Relaxed point defects in Ga2GeSe (I-42d)

Each is one defect in a periodic cell, named by the atoms that it adds and removes. Nearby atoms may have rearranged, and its site needn't be the most stable one. Unless it was free, the lattice is the bulk crystal's, which may come from another functional.

One interstitial Ge atom (Ga24Ge13Se12, charge +4), loosely relaxed in r2SCAN+rVV10:
49
Lattice="2.8518 -8.5554 -5.7649 2.8518 8.5554 -5.7649 8.5554 -2.8518 5.7649" pbc="T T T"
Ge 5.664 -2.963 -8.71
Se 8.503 -0.137 -8.674
Ge 5.718 2.803 -8.656
Ga 4.131 -4.221 -7.359
Ga 7.02 -1.69 -7.205
Ga 4.281 1.411 -7.229
Se 5.559 -5.785 -5.948
Ge 8.578 -2.949 -5.806
Se 5.666 -0.096 -5.815
Ge 8.512 2.843 -5.797
Se 5.565 5.716 -5.759
Se 11.431 -0.182 -5.684
Ge 4.086 -7.292 -4.474
Ga 3.992 -1.413 -4.457
Ga 7.02 -4.248 -4.445
Ga 7.174 1.333 -4.408
Ga 4.116 4.161 -4.357
Ga 12.867 -4.387 -4.323
Ga 9.786 -1.546 -4.257
Ge 2.747 0.012 -2.993
Se 5.681 2.794 -2.96
Ge 8.524 5.605 -2.954
Ge 8.513 -5.784 -2.912
Se 11.38 -2.921 -2.905
Se 5.555 -2.796 -2.947
Ge 8.508 -0.013 -2.938
Ga 5.703 -5.82 -2.723
Ga 9.932 -10.112 -1.575
Ga 1.381 -1.332 -1.553
Ga 4.236 1.243 -1.579
Ga 9.857 -4.342 -1.486
Ga 7.059 -1.299 -1.507
Ga 9.969 1.271 -1.528
Ga 7.112 4.287 -1.51
Ga 7.308 -7.195 -1.273
Ga 4.144 -4.246 -1.333
Ge 11.311 -5.749 -0.151
Se 8.48 -2.844 -0.091
Ge 5.605 -0.031 -0.086
Ge 11.402 -0.032 -0.114
Se 8.53 2.787 -0.063
Ge 11.24 5.567 -0.119
Ga 10.027 -1.415 1.32
Ga 6.935 1.388 1.285
Ga 10.117 -7.151 1.363
Ga 7.066 -4.304 1.371
Ga 4.387 -1.5 1.367
Se 8.443 -0.015 2.748
Se 8.553 -5.763 2.803

One interstitial Ge atom (Ga24Ge13Se12, charge -2), relaxed in r2SCAN+rVV10:
49
Lattice="2.8518 -8.5554 -5.7649 2.8518 8.5554 -5.7649 8.5554 -2.8518 5.7649" pbc="T T T"
Ge 5.651 -0.22 -11.124
Ge 5.721 -3.083 -8.437
Ga 4.351 1.541 -7.272
Ga 7.207 -1.607 -7.233
Ga 4.453 -4.185 -6.705
Se 5.828 0.02 -5.913
Ge 2.903 2.829 -5.862
Ge 8.59 -2.919 -5.737
Se 11.422 0.031 -5.603
Se 5.917 -5.776 -5.491
Ge 3.058 -2.607 -5.466
Ga 7.323 1.404 -4.399
Ga 4.273 -7.153 -4.252
Ga 9.853 -1.439 -4.3
Ga 4.141 4.207 -4.315
Ga 7.325 -4.293 -4.15
Ga 4.348 -1.042 -4.063
Ga 12.921 -4.507 -4.016
Se 5.712 2.734 -3.002
Ge 8.728 -5.77 -2.89
Ge 2.928 -5.702 -2.894
Ge 8.502 -0.059 -2.875
Se 5.809 -8.58 -2.809
Se 5.73 -2.908 -2.84
Se 11.415 -2.882 -2.824
Se 11.413 2.854 -2.84
Ge 1.965 0.71 -2.481
Ga 4.323 0.696 -2.293
Ge 11.787 -8.935 -1.788
Ga 9.973 1.265 -1.491
Ga 7.138 4.416 -1.537
Ga 7.261 -7.019 -1.426
Ga 10.198 -4.573 -1.429
Ga 4.325 -4.429 -1.397
Ga 7.11 -1.398 -1.417
Ga 1.268 -1.293 -1.283
Ga 9.964 -10.276 -1.023
Ge 5.509 0.029 -0.311
Se 8.553 -3.087 -0.222
Se 8.617 2.926 -0.107
Ge 5.817 -5.696 0.012
Se 2.861 -2.849 0.01
Ga 6.785 1.643 0.967
Ga 9.964 -1.511 1.051
Ga 4.514 -1.357 1.405
Ga 10.21 -7.038 1.505
Ga 7.056 -4.245 1.487
Se 7.959 -0.275 1.774
Ge 5.797 -2.76 2.928

One interstitial Ge atom (Ga24Ge13Se12, charge -4), relaxed in r2SCAN+rVV10:
49
Lattice="2.8518 -8.5554 -5.7649 2.8518 8.5554 -5.7649 8.5554 -2.8518 5.7649" pbc="T T T"
Ge 5.593 -2.934 -8.719
Se 8.507 -0.04 -8.681
Ge 5.607 2.858 -8.72
Ga 6.999 -1.576 -7.273
Ga 4.139 1.557 -7.275
Ga 4.301 -4.206 -7.113
Ge 8.479 2.712 -5.948
Ge 8.439 -2.833 -5.794
Se 5.582 -0.016 -5.823
Ge 2.869 8.433 -5.752
Se 5.724 -5.748 -5.707
Ge 2.96 -2.802 -5.692
Se 11.26 -0.093 -5.695
Ga 12.859 -4.327 -4.395
Ga 7.156 1.406 -4.412
Ga 4.199 4.357 -4.423
Ga 4.089 -7.167 -4.345
Ga 7.229 -4.281 -4.267
Ga 9.68 -1.341 -4.34
Ga 4.218 -1.459 -4.189
Ge 8.633 -5.767 -2.978
Se 11.293 -2.86 -2.95
Ge 8.471 0.096 -2.889
Se 5.679 2.927 -2.949
Se 5.79 -2.834 -2.848
Ge 3.004 0.046 -2.841
Se 10.758 -8.159 -1.821
Ga 10.066 1.595 -1.792
Ga 4.318 -4.423 -1.614
Ga 7.21 -7.11 -1.474
Ga 10.013 -4.539 -1.453
Ga 7.1 4.599 -1.538
Ga 4.385 1.356 -1.399
Ga 1.636 -1.301 -1.338
Ga 7.79 -0.839 -0.804
Se 8.515 3.052 -0.274
Ge 11.419 0.329 -0.249
Se 8.548 -3.138 -0.065
Se 3.031 -2.909 0.018
Ge 5.8 0.143 0.095
Ge 9.342 0.056 0.923
Ga 6.817 -4.346 1.247
Ga 10.015 -7.145 1.292
Ga 4.472 -1.325 1.383
Ga 7.363 1.376 1.572
Ga 9.481 -2.012 2.049
Se 8.643 -5.46 2.668
Ge 5.724 -2.805 2.767
Ga 7.772 -2.017 3.732

One interstitial Ge atom (Ga24Ge13Se12, charge +1, atomic moments summing to 0.6 μB), loosely relaxed in r2SCAN+rVV10:
49
Lattice="2.8518 -8.5554 -5.7649 2.8518 8.5554 -5.7649 8.5554 -2.8518 5.7649" pbc="T T T"
Ge 5.732 -0.016 -11.478
Ge 5.695 -2.838 -8.612
Se 8.569 -0.013 -8.633
Ge 5.691 2.815 -8.639
Ga 7.12 -1.517 -7.185
Ga 4.273 1.501 -7.204
Ga 4.333 -4.165 -7.145
Se 5.732 -5.73 -5.75
Ge 2.868 -2.86 -5.771
Ge 2.886 2.891 -5.776
Ge 8.542 -2.811 -5.747
Se 5.713 0.023 -5.739
Se 11.409 -0.015 -5.737
Se 5.727 5.692 -5.745
Ga 7.266 -4.307 -4.355
Ga 4.178 -1.432 -4.353
Ga 4.19 -7.14 -4.292
Ga 12.952 -4.264 -4.279
Ga 9.873 -1.428 -4.286
Ga 7.237 1.492 -4.296
Ga 4.161 4.341 -4.3
Se 5.628 -2.967 -2.961
Se 11.386 -2.865 -2.866
Ge 8.544 0.028 -2.873
Se 5.717 2.926 -2.88
Ge 8.502 -5.693 -2.842
Ge 2.985 -0.044 -2.81
Ga 6.959 -1.397 -1.608
Ga 10.142 1.478 -1.576
Ga 4.35 1.396 -1.456
Ga 10.001 -10.126 -1.364
Ga 7.126 -7.058 -1.413
Ga 4.246 -4.452 -1.411
Ga 9.993 -4.428 -1.441
Ga 1.484 -1.28 -1.38
Ga 7.139 4.51 -1.449
Se 8.557 2.983 -0.057
Ge 5.736 -5.701 0.003
Se 8.583 -2.86 -0.014
Ge 5.678 -0.012 -0.013
Ge 8.546 0.019 -0.046
Ga 10.144 -7.159 1.418
Ga 7.03 -4.242 1.419
Ga 4.4 -1.437 1.472
Ga 7.001 1.457 1.535
Ga 10.233 -1.442 1.59
Se 8.668 -5.616 2.799
Ge 5.757 -2.821 2.881
Se 8.59 -0.037 3.041

One interstitial Ge atom (Ga24Ge13Se12, charge +3, atomic moments summing to 0.7 μB), relaxed in r2SCAN+rVV10:
49
Lattice="2.8518 -8.5554 -5.7649 2.8518 8.5554 -5.7649 8.5554 -2.8518 5.7649" pbc="T T T"
Ge 5.654 -2.949 -8.701
Se 8.487 -0.094 -8.689
Ge 5.66 2.796 -8.659
Ga 4.136 -4.212 -7.326
Ga 7.038 -1.643 -7.242
Ga 4.228 1.417 -7.235
Se 5.57 -5.776 -5.921
Ge 8.581 -2.901 -5.869
Se 5.659 -0.081 -5.831
Ge 8.53 2.818 -5.783
Se 5.578 5.7 -5.762
Se 11.453 -0.164 -5.701
Ge 4.038 -7.259 -4.467
Ga 7.156 -4.253 -4.45
Ga 4.047 -1.435 -4.43
Ga 7.169 1.339 -4.399
Ga 4.103 4.181 -4.356
Ga 12.858 -4.386 -4.332
Ga 9.786 -1.52 -4.302
Ge 2.756 -0.016 -2.993
Se 5.664 2.789 -2.96
Se 11.373 2.797 -2.952
Ge 8.508 5.623 -2.952
Ge 8.533 -5.765 -2.933
Se 11.357 -2.922 -2.929
Se 5.593 -2.836 -2.946
Ge 8.502 -0.03 -2.94
Ga 5.723 -5.81 -2.778
Ga 9.941 -10.128 -1.564
Ga 4.221 1.234 -1.566
Ga 9.888 -4.371 -1.479
Ga 1.39 -1.36 -1.544
Ga 7.049 -1.315 -1.508
Ga 9.952 1.257 -1.519
Ga 7.105 4.282 -1.521
Ga 7.322 -7.143 -1.254
Ga 4.141 -4.308 -1.342
Ge 11.322 -5.737 -0.109
Se 8.485 -2.855 -0.097
Ge 5.601 -0.042 -0.083
Ge 11.384 -0.034 -0.094
Se 8.513 2.779 -0.069
Ge 11.26 5.554 -0.126
Ga 10.026 -1.441 1.328
Ga 6.936 1.368 1.306
Ga 10.091 -7.141 1.382
Ga 7.039 -4.286 1.374
Ga 4.36 -1.482 1.384
Se 8.46 -0.033 2.766

One interstitial Ge atom (Ga24Ge13Se12, charge -1, atomic moments summing to 0.6 μB), relaxed in r2SCAN+rVV10:
49
Lattice="2.8518 -8.5554 -5.7649 2.8518 8.5554 -5.7649 8.5554 -2.8518 5.7649" pbc="T T T"
Ge 5.712 -0.155 -11.199
Ge 5.676 -3.039 -8.482
Ga 4.328 1.531 -7.264
Ga 7.186 -1.608 -7.236
Ga 4.466 -4.107 -6.649
Se 5.818 0.021 -5.911
Ge 8.595 -2.901 -5.753
Se 5.687 5.685 -5.76
Se 5.966 -5.728 -5.495
Ge 3.046 -2.557 -5.433
Ga 7.312 1.409 -4.404
Ga 4.307 -7.09 -4.261
Ga 9.869 -1.415 -4.335
Ga 4.099 4.203 -4.313
Ga 12.9 -4.418 -4.079
Ga 7.355 -4.251 -4.137
Ga 4.39 -1.037 -4.038
Se 5.692 2.739 -3.007
Ge 8.721 -5.751 -2.867
Ge 2.908 -5.703 -2.89
Ge 8.504 -0.054 -2.897
Se 11.4 2.846 -2.854
Se 5.783 -8.583 -2.838
Se 5.738 -2.906 -2.831
Se 11.393 -2.861 -2.844
Ge 2.056 0.635 -2.508
Ga 4.402 0.691 -2.247
Ge 11.97 -9.006 -1.681
Ga 7.23 -7.02 -1.451
Ga 9.962 1.264 -1.502
Ga 7.093 4.347 -1.517
Ga 10.199 -4.551 -1.419
Ga 4.315 -4.425 -1.41
Ga 7.134 -1.407 -1.423
Ga 1.296 -1.339 -1.33
Ga 9.873 -10.321 -1.131
Ge 5.564 0 -0.262
Se 8.557 -3.072 -0.194
Ge 11.428 -0.025 -0.097
Se 8.605 2.895 -0.088
Ge 5.794 -5.706 -0.01
Se 8.608 -8.514 0.096
Ga 6.803 1.613 1.049
Ga 9.932 -1.49 1.082
Ga 4.453 -1.386 1.387
Ga 10.218 -7.03 1.499
Ga 7.049 -4.275 1.46
Se 7.938 -0.317 1.973
Ge 5.705 -2.851 2.882

One interstitial Ga atom (Ga25Ge12Se12, charge +3), relaxed in r2SCAN+rVV10:
49
Lattice="2.8518 -8.5554 -5.7649 2.8518 8.5554 -5.7649 8.5554 -2.8518 5.7649" pbc="T T T"
Ge 5.847 -2.917 -8.594
Se 8.524 0.012 -8.637
Ga 4.289 1.469 -7.31
Ga 4.319 -4.208 -7.087
Ga 7.139 -1.394 -7.101
Ge 8.499 -2.875 -5.761
Ge 2.857 -2.834 -5.765
Se 11.386 -0.002 -5.751
Ge 2.898 2.909 -5.791
Se 5.715 -5.75 -5.718
Se 5.658 0.053 -5.742
Ga 9.864 -1.445 -4.359
Ga 4.138 -7.11 -4.273
Ga 7.2 -4.28 -4.296
Ga 12.985 -4.221 -4.341
Ga 4.179 -1.458 -4.309
Ga 7.302 1.43 -4.32
Ga 4.376 4.263 -4.345
Ge 8.519 -5.692 -2.869
Ge 2.835 -5.641 -2.869
Se 5.69 -2.861 -2.873
Se 11.385 -2.899 -2.892
Ge 8.547 -0.068 -2.899
Ge 2.89 -0.03 -2.873
Se 5.725 2.793 -2.877
Ga 9.986 1.344 -1.59
Ga 1.437 -1.327 -1.459
Ga 7.015 4.467 -1.549
Ga 7.111 -7.022 -1.433
Ga 4.295 -4.393 -1.414
Ga 9.97 -4.43 -1.442
Ga 7.124 -1.34 -1.44
Ga 4.266 1.298 -1.422
Ga 9.86 -10.186 -1.315
Se 8.522 2.885 -0.075
Ge 5.723 -5.692 0.003
Se 8.568 -2.865 -0.036
Se 2.902 -2.816 -0.021
Ge 0.074 0.018 -0.01
Ge 5.69 -0.034 -0.031
Ga 10.086 -7.126 1.418
Ga 7.03 -4.263 1.422
Ga 10.111 -1.539 1.422
Ga 6.879 1.428 1.426
Ga 4.381 -1.395 1.466
Ga 10.044 1.452 1.462
Se 8.577 -5.669 2.847
Ge 5.709 -2.848 2.85
Se 8.521 -0.041 2.885

One interstitial Ga atom (Ga25Ge12Se12, charge +1), relaxed in r2SCAN+rVV10:
49
Lattice="2.8518 -8.5554 -5.7649 2.8518 8.5554 -5.7649 8.5554 -2.8518 5.7649" pbc="T T T"
Ge 5.714 -0.002 -11.514
Ge 5.67 2.812 -8.654
Ge 5.711 -2.84 -8.64
Se 8.554 -0.008 -8.645
Ga 4.312 -4.148 -7.189
Ga 7.127 -1.536 -7.2
Ga 4.254 1.497 -7.222
Se 5.704 -5.72 -5.772
Ge 8.54 -2.845 -5.763
Se 5.697 0.002 -5.763
Se 11.405 -0.012 -5.767
Ge 8.55 2.844 -5.754
Ge 2.887 2.881 -5.776
Se 5.715 5.686 -5.747
Ga 7.222 -4.288 -4.353
Ga 4.16 -1.443 -4.355
Ga 4.166 -7.14 -4.311
Ga 12.956 -4.275 -4.31
Ga 9.868 -1.443 -4.326
Ga 7.219 1.443 -4.313
Ga 4.172 4.305 -4.305
Se 5.61 -2.948 -2.942
Se 11.381 -2.875 -2.881
Ge 8.554 0.004 -2.907
Se 5.706 2.88 -2.871
Ge 8.455 -5.647 -2.813
Ge 2.977 -0.056 -2.805
Ga 6.98 -1.393 -1.6
Ga 10.133 1.416 -1.608
Ga 9.991 -10.118 -1.425
Ga 7.093 -7.051 -1.411
Ga 4.224 -4.461 -1.418
Ga 9.976 -4.41 -1.436
Ga 1.47 -1.292 -1.393
Ga 4.331 1.365 -1.427
Ga 7.131 4.433 -1.436
Ge 11.408 -5.713 -0.022
Se 8.58 -2.87 0
Ge 5.696 -0.01 0.021
Ga 8.57 -0.008 -0.021
Se 8.553 2.888 -0.002
Ga 10.127 -7.155 1.408
Ga 7.011 -4.253 1.409
Ga 4.384 -1.447 1.466
Ga 10.254 -1.464 1.561
Ga 6.908 1.492 1.551
Se 8.654 -5.611 2.793
Ge 5.725 -2.854 2.883
Se 8.58 0.009 2.959

One interstitial Ga atom (Ga25Ge12Se12, charge +2, atomic moments summing to 0.7 μB), relaxed in r2SCAN+rVV10:
49
Lattice="2.8518 -8.5554 -5.7649 2.8518 8.5554 -5.7649 8.5554 -2.8518 5.7649" pbc="T T T"
Ge 5.709 -2.82 -8.622
Se 8.555 -0.005 -8.639
Ge 5.664 2.818 -8.625
Ga 4.338 -4.163 -7.183
Ga 7.134 -1.522 -7.187
Ga 4.239 1.483 -7.214
Ge 2.863 -8.538 -5.752
Se 5.714 -5.74 -5.768
Ge 2.869 2.905 -5.787
Ge 8.542 -2.824 -5.739
Se 5.704 0.015 -5.747
Se 11.399 -0.011 -5.743
Ge 8.562 2.833 -5.744
Ga 7.227 -4.3 -4.365
Ga 4.16 -1.437 -4.393
Ga 4.163 -7.135 -4.293
Ga 12.972 -4.26 -4.31
Ga 9.884 -1.444 -4.292
Ga 7.215 1.462 -4.283
Ga 4.159 4.343 -4.302
Se 5.587 -2.974 -2.964
Se 11.385 -2.884 -2.876
Ge 8.539 -0.006 -2.868
Se 5.703 2.911 -2.874
Ge 8.461 -5.69 -2.844
Ge 2.975 -0.045 -2.832
Ga 6.946 -1.466 -1.617
Ga 10.146 1.454 -1.606
Ga 9.988 -4.441 -1.465
Ga 9.976 -10.099 -1.408
Ga 7.102 -7.067 -1.406
Ga 4.216 -4.465 -1.385
Ga 1.466 -1.272 -1.396
Ga 4.352 1.374 -1.447
Ga 7.124 4.452 -1.423
Ga 8.56 -0.03 -0.096
Ge 11.41 -5.733 -0.028
Se 8.548 -2.894 -0.028
Se 2.867 -2.841 0.016
Ge 5.714 -0.043 -0.01
Se 8.583 2.896 -0.017
Ga 10.131 -7.162 1.416
Ga 6.991 -4.258 1.429
Ga 10.182 -1.467 1.537
Ga 4.391 -1.44 1.493
Ga 6.99 1.488 1.521
Se 8.655 -5.608 2.792
Ge 5.728 -2.846 2.9
Se 8.577 0.01 2.96

Se in place of one Ga atom (Ga23Ge12Se13, charge +3), relaxed in r2SCAN+rVV10:
48
Lattice="2.8518 -8.5554 -5.7649 2.8518 8.5554 -5.7649 8.5554 -2.8518 5.7649" pbc="T T T"
Ge 5.769 -2.905 -8.656
Ge 5.66 2.754 -8.672
Se 8.604 -0.332 -8.402
Ga 4.036 -4.015 -7.381
Ga 4.289 1.404 -7.172
Ga 7.037 -1.685 -7.039
Se 5.68 -5.385 -6.082
Ge 2.927 2.842 -5.78
Ge 2.865 -8.521 -5.72
Ge 8.685 -2.925 -5.682
Se 5.711 -0.052 -5.69
Ga 7.075 -4.213 -4.37
Se 4.385 -7.15 -4.317
Ga 4.076 -1.398 -4.317
Ga 7.285 1.424 -4.324
Ga 4.25 4.248 -4.347
Ga 12.907 -4.25 -4.201
Ga 9.889 -1.421 -4.244
Ge 8.484 -5.7 -2.973
Se 5.614 -2.838 -2.888
Ge 2.803 0.06 -2.872
Se 5.775 2.879 -2.892
Se 11.354 -2.913 -2.798
Ge 8.549 0.025 -2.837
Ga 7.073 -7.067 -1.475
Ga 4.295 -4.46 -1.461
Ga 7.059 -1.29 -1.463
Ga 10.065 1.301 -1.456
Ga 4.248 1.417 -1.501
Ga 7.205 4.39 -1.462
Ga 9.987 -10.004 -1.427
Ga 9.77 -4.375 -1.413
Ga 1.497 -1.321 -1.384
Se 8.548 -8.542 0
Ge 5.736 -5.715 -0.001
Ge 11.309 -5.627 -0.032
Se 2.913 -2.889 -0.002
Se 8.481 -2.791 -0.004
Ge 5.63 0.079 -0.034
Se 8.661 2.891 -0.001
Ga 7.008 1.5 1.328
Ga 10.109 -7.161 1.368
Ga 7.078 -4.319 1.446
Ga 10.086 -1.401 1.393
Ga 4.48 -1.466 1.456
Se 8.484 0.05 2.78
Se 8.642 -5.711 2.91
Ge 5.817 -2.881 2.901

Se in place of one Ga atom (Ga23Ge12Se13, charge +1), relaxed in r2SCAN+rVV10:
48
Lattice="2.8518 -8.5554 -5.7649 2.8518 8.5554 -5.7649 8.5554 -2.8518 5.7649" pbc="T T T"
Ge 5.718 -2.801 -8.728
Ge 5.658 2.766 -8.668
Se 8.597 -0.319 -8.401
Ga 4.153 -4.006 -7.39
Ga 4.275 1.4 -7.196
Ga 7.084 -1.729 -7.065
Se 5.705 -5.399 -6.051
Ge 2.914 2.845 -5.801
Ge 8.58 2.827 -5.757
Ge 8.59 -2.945 -5.666
Se 5.721 -0.049 -5.731
Se 11.394 -0.034 -5.723
Ga 4.185 4.293 -4.354
Se 4.391 -7.109 -4.343
Ga 7.202 -4.326 -4.28
Ga 12.937 -4.176 -4.284
Ga 4.124 -1.418 -4.32
Ga 9.82 -1.421 -4.276
Ga 7.238 1.452 -4.299
Ge 8.471 -5.803 -2.87
Se 5.671 -2.851 -2.899
Se 11.33 -2.89 -2.852
Ge 2.844 0.039 -2.895
Ge 8.53 0.027 -2.853
Se 5.726 2.912 -2.882
Ga 9.988 -9.982 -1.482
Ga 4.325 -4.45 -1.474
Ga 10.029 1.306 -1.455
Ga 4.232 1.412 -1.479
Ga 7.08 -7.13 -1.414
Ga 9.825 -4.417 -1.417
Ga 1.488 -1.273 -1.396
Ga 7.045 -1.255 -1.434
Ga 7.177 4.409 -1.404
Ge 11.384 -11.308 -0.01
Ge 11.36 -5.652 -0.037
Se 2.902 -2.879 -0.022
Se 8.495 -2.808 -0.019
Ge 5.62 0.082 -0.006
Se 8.632 2.878 0.006
Ga 10.127 -7.154 1.377
Ga 7.065 -4.31 1.448
Ga 10.104 -1.427 1.389
Ga 7.007 1.476 1.392
Ga 4.454 -1.448 1.473
Se 8.534 0.04 2.792
Se 8.637 -5.708 2.905
Ge 5.781 -2.889 2.902

Se in place of one Ga atom (Ga23Ge12Se13, charge +2, atomic moments summing to 0.6 μB), relaxed in r2SCAN+rVV10:
48
Lattice="2.8518 -8.5554 -5.7649 2.8518 8.5554 -5.7649 8.5554 -2.8518 5.7649" pbc="T T T"
Ge 5.742 -2.858 -8.693
Ge 5.667 2.762 -8.663
Se 8.598 -0.323 -8.397
Ga 4.09 -4.012 -7.387
Ga 4.28 1.406 -7.184
Ga 7.058 -1.708 -7.052
Se 5.683 -5.401 -6.06
Ge 2.919 2.844 -5.786
Ge 2.851 -8.491 -5.744
Ge 8.64 -2.933 -5.681
Se 5.715 -0.052 -5.716
Se 11.402 -0.012 -5.746
Se 4.403 -7.132 -4.326
Ga 7.134 -4.267 -4.326
Ga 4.096 -1.401 -4.324
Ga 9.853 -1.418 -4.263
Ga 7.26 1.432 -4.315
Ga 4.223 4.267 -4.347
Ga 12.927 -4.21 -4.238
Ge 8.476 -5.749 -2.922
Se 5.637 -2.839 -2.896
Ge 2.819 0.052 -2.889
Se 5.752 2.89 -2.884
Se 11.341 -2.895 -2.83
Ge 8.541 0.026 -2.844
Ga 9.994 -9.999 -1.452
Ga 4.317 -4.452 -1.463
Ga 10.051 1.305 -1.456
Ga 4.237 1.409 -1.492
Ga 7.08 -7.094 -1.439
Ga 9.799 -4.39 -1.418
Ga 1.491 -1.295 -1.394
Ga 7.046 -1.266 -1.45
Ga 7.193 4.39 -1.432
Ge 5.734 -5.722 0.01
Ge 11.333 -5.636 -0.038
Se 2.907 -2.882 -0.014
Se 8.485 -2.798 -0.017
Ge 5.618 0.079 -0.018
Se 8.65 2.882 0.005
Ga 10.128 -7.161 1.371
Ga 7.076 -4.313 1.449
Ga 10.084 -1.412 1.391
Ga 7.001 1.492 1.355
Ga 4.467 -1.461 1.468
Se 8.5 0.047 2.784
Se 8.644 -5.712 2.905
Ge 5.799 -2.888 2.905

Ga in place of one Se atom (Ga25Ge12Se11, charge +1), relaxed in r2SCAN+rVV10:
48
Lattice="2.8518 -8.5554 -5.7649 2.8518 8.5554 -5.7649 8.5554 -2.8518 5.7649" pbc="T T T"
Ge 5.672 -2.919 -8.791
Ga 7.058 -1.478 -7.47
Ga 4.321 1.421 -7.438
Ga 4.306 -4.132 -7.22
Se 5.723 -5.655 -5.76
Ge 3.001 -2.677 -5.778
Ge 8.42 -2.725 -5.833
Ga 5.662 -0.067 -5.844
Ge 2.921 2.67 -5.798
Se 5.682 5.65 -5.779
Ge 8.403 2.684 -5.725
Ga 4.164 -7.103 -4.394
Ga 12.882 -4.317 -4.411
Ga 9.865 -1.355 -4.441
Ga 4.187 4.167 -4.391
Ga 7.255 -4.21 -4.303
Ga 4.314 -1.324 -4.135
Ga 7.112 1.298 -4.149
Se 5.719 -8.537 -2.99
Ge 2.844 -5.671 -2.981
Se 11.325 -2.852 -3.023
Ge 8.551 -5.67 -2.858
Ge 8.566 -0.099 -2.857
Se 11.381 2.804 -2.892
Ge 8.505 5.707 -2.89
Se 5.698 -2.905 -2.775
Ge 2.806 -0.043 -2.798
Se 5.642 2.832 -2.822
Ga 9.998 -10.109 -1.492
Ga 7.082 -7.01 -1.454
Ga 9.998 1.247 -1.46
Ga 7.061 4.427 -1.455
Ga 4.225 -4.475 -1.42
Ga 9.998 -4.349 -1.431
Ga 1.366 -1.375 -1.402
Ga 7.161 -1.381 -1.371
Ga 4.224 1.292 -1.373
Se 8.604 -8.507 -0.065
Se 8.499 2.82 -0.058
Ge 5.724 -0.007 -0.009
Ge 11.38 5.7 -0.013
Se 8.503 -2.938 0.076
Ga 10.156 -7.022 1.369
Ga 4.393 -1.45 1.38
Ga 6.899 -4.387 1.49
Ga 10.09 -1.498 1.474
Ga 6.986 1.423 1.469
Se 8.58 0.009 2.878

Ga in place of one Se atom (Ga25Ge12Se11, charge +3), relaxed in r2SCAN+rVV10:
48
Lattice="2.8518 -8.5554 -5.7649 2.8518 8.5554 -5.7649 8.5554 -2.8518 5.7649" pbc="T T T"
Ge 5.652 -2.862 -8.742
Ga 7.157 -1.562 -7.404
Ga 4.208 1.578 -7.442
Ga 4.304 -4.149 -7.217
Se 5.745 -5.641 -5.77
Ge 2.907 -2.802 -5.774
Se 5.718 5.659 -5.764
Ge 8.468 -2.747 -5.745
Ge 2.894 2.742 -5.743
Ge 8.511 2.752 -5.738
Ga 5.58 0.094 -5.644
Ga 12.969 -4.288 -4.462
Ga 4.234 -7.105 -4.404
Ga 9.899 -1.368 -4.389
Ga 4.192 4.233 -4.352
Ga 7.242 -4.23 -4.285
Ga 4.108 -1.53 -4.1
Ga 7.307 1.489 -4.095
Ge 2.915 -5.695 -2.952
Se 11.386 -2.853 -2.999
Se 5.728 -8.523 -2.933
Ge 8.562 -5.674 -2.868
Se 11.397 2.79 -2.88
Se 5.681 -2.914 -2.774
Ge 8.548 -0.123 -2.836
Ge 2.843 0.097 -2.82
Se 5.684 2.886 -2.821
Ga 10.046 -10.093 -1.521
Ga 1.461 -1.438 -1.462
Ga 7.142 -7.017 -1.443
Ga 4.257 -4.462 -1.383
Ga 9.989 -4.357 -1.441
Ga 7.112 -1.373 -1.361
Ga 9.951 1.286 -1.44
Ga 4.299 1.352 -1.359
Ga 7.098 4.467 -1.441
Se 8.605 -8.574 -0.053
Ge 0.082 0.039 -0.081
Se 8.528 -2.901 0.047
Ge 5.732 0.02 0.015
Se 8.522 2.865 -0.043
Ga 10.074 -7.129 1.395
Ga 10.035 -1.455 1.447
Ga 4.403 -1.41 1.418
Ga 6.968 -4.317 1.489
Ga 7.01 1.464 1.454
Ge 5.68 -2.828 2.878
Se 8.585 0.042 2.854

Ga in place of one Se atom (Ga25Ge12Se11, charge -1), relaxed in r2SCAN+rVV10:
48
Lattice="2.8518 -8.5554 -5.7649 2.8518 8.5554 -5.7649 8.5554 -2.8518 5.7649" pbc="T T T"
Ge 5.694 0.011 -11.494
Ge 5.649 -2.894 -8.717
Ga 6.895 -1.377 -7.325
Ga 4.505 1.312 -7.31
Ga 4.232 -4.152 -7.214
Se 5.709 -5.694 -5.815
Ge 8.388 -2.703 -5.793
Se 11.388 -0.014 -5.785
Ge 3.039 2.71 -5.772
Ge 2.838 -2.85 -5.735
Ge 8.588 2.857 -5.685
Se 5.719 5.695 -5.739
Ga 5.705 0.003 -5.512
Ga 12.884 -4.297 -4.362
Ga 4.175 -7.075 -4.349
Ga 7.226 -4.249 -4.329
Ga 4.252 -1.475 -4.346
Ga 9.797 -1.378 -4.327
Ga 7.177 1.454 -4.329
Ga 4.211 4.235 -4.318
Se 5.695 -8.525 -2.919
Ge 2.855 -5.667 -2.905
Ge 8.558 -5.697 -2.907
Se 11.35 -2.858 -2.949
Ge 2.865 -0.11 -2.878
Ge 8.555 0.069 -2.871
Se 11.419 2.848 -2.854
Se 5.685 -2.907 -2.826
Se 5.72 2.908 -2.814
Ga 7.145 -1.309 -1.463
Ga 4.266 1.283 -1.475
Ga 10.004 -10.096 -1.443
Ga 7.114 -6.981 -1.435
Ga 4.303 -4.448 -1.396
Ga 9.992 -4.407 -1.443
Ga 1.415 -1.305 -1.387
Ga 10.076 1.219 -1.427
Ga 7.055 4.507 -1.433
Se 8.536 2.855 -0.055
Se 8.588 -2.834 -0.005
Ge 5.713 0.004 -0.029
Ga 10.064 -7.133 1.415
Ga 4.41 -1.404 1.432
Ga 7.018 1.429 1.416
Ga 7.044 -4.248 1.452
Ga 10.173 -1.478 1.455
Se 8.578 -0.019 2.835
Ge 5.708 -2.824 2.889
